Relaxed structures: Si0.03125Ge0.96875/Si0.875Sn0.125 on Si0.375Ge0.625(001)

Each layer is strained to the substrate's lattice, and an alloy is one quasirandom cell.

A superlattice of the two layers (Ge46Si45Sn5), relaxed in r2SCAN:
96
Lattice="7.8743 0 0 0 7.8743 0 0 0 33.7876" pbc="T T T"
Si 7.859 0.006 0.646
Ge 7.862 3.936 0.633
Ge 3.944 4.067 0.726
Ge 3.948 7.756 0.739
Ge 1.944 3.961 2.106
Ge 5.926 3.967 2.124
Ge 1.919 7.856 2.088
Ge 5.953 7.851 2.112
Ge 1.968 1.967 3.516
Ge 5.904 1.969 3.525
Ge 1.929 5.912 3.562
Ge 5.943 5.911 3.58
Ge 0.001 1.971 4.965
Ge 3.934 1.967 4.965
Ge 0.004 5.907 5.034
Ge 3.932 5.911 4.966
Ge 0.001 0.017 6.429
Ge 3.935 0.002 6.41
Ge 0.002 3.923 6.429
Ge 3.935 3.938 6.411
Ge 1.973 0.005 7.855
Ge 5.902 0.005 7.854
Ge 1.968 3.932 7.86
Ge 5.906 3.932 7.859
Ge 1.967 1.965 9.296
Ge 5.908 1.965 9.298
Ge 1.965 5.908 9.29
Ge 5.911 5.909 9.291
Ge 0.003 1.941 10.744
Ge 3.936 1.967 10.719
Ge 0.002 5.93 10.744
Ge 3.936 5.902 10.721
Ge 3.934 0.002 12.148
Ge 0.003 3.934 12.161
Ge 3.936 3.929 12.155
Si 0.004 7.873 12.152
Ge 5.931 0.002 13.549
Ge 1.944 0 13.566
Ge 1.974 3.928 13.598
Ge 5.903 3.927 13.588
Ge 1.963 1.955 15.032
Ge 5.914 1.951 15.016
Ge 1.978 5.909 15.011
Ge 5.898 5.914 14.987
Ge 7.862 5.906 16.409
Ge 3.947 1.95 16.463
Ge 7.868 1.956 16.48
Ge 3.951 5.914 16.459
Si 3.958 3.933 17.832
Si 7.858 3.969 17.805
Si 7.87 7.829 17.83
Si 3.948 7.868 17.868
Si 1.955 3.962 19.104
Si 5.925 3.949 19.189
Si 1.954 7.836 19.166
Si 5.928 7.848 19.199
Si 1.853 1.992 20.379
Si 6.028 1.963 20.492
Si 1.982 5.864 20.526
Si 5.899 5.896 20.583
Si 0.062 1.986 21.877
Sn 3.885 1.983 21.884
Si 0.031 5.877 21.873
Si 3.912 5.867 21.94
Si 0.144 7.856 23.16
Si 0.036 3.948 23.267
Si 3.785 7.763 23.31
Si 3.92 4.02 23.416
Sn 5.944 0.067 24.618
Si 5.955 3.886 24.624
Si 1.933 3.972 24.729
Si 1.917 7.83 24.721
Si 1.856 1.969 26.008
Si 6.034 2.099 26.105
Si 1.94 5.9 26.153
Sn 5.907 5.802 26.271
Si 0.036 2.003 27.519
Sn 3.918 1.998 27.526
Si 0.141 5.897 27.639
Si 3.78 5.889 27.662
Si 0.026 0.011 28.891
Si 0.057 3.947 28.937
Si 3.908 7.794 29.025
Si 3.882 4.029 29.083
Si 1.924 0 30.324
Si 5.952 3.981 30.283
Si 5.945 7.841 30.265
Si 1.919 3.948 30.39
Si 6.022 1.966 31.549
Si 1.846 1.956 31.641
Si 1.931 5.928 31.717
Si 5.941 5.918 31.687
Si 7.849 1.939 33.041
Sn 3.958 1.968 33.036
Si 3.942 5.919 33.016
Si 7.865 5.941 33.078
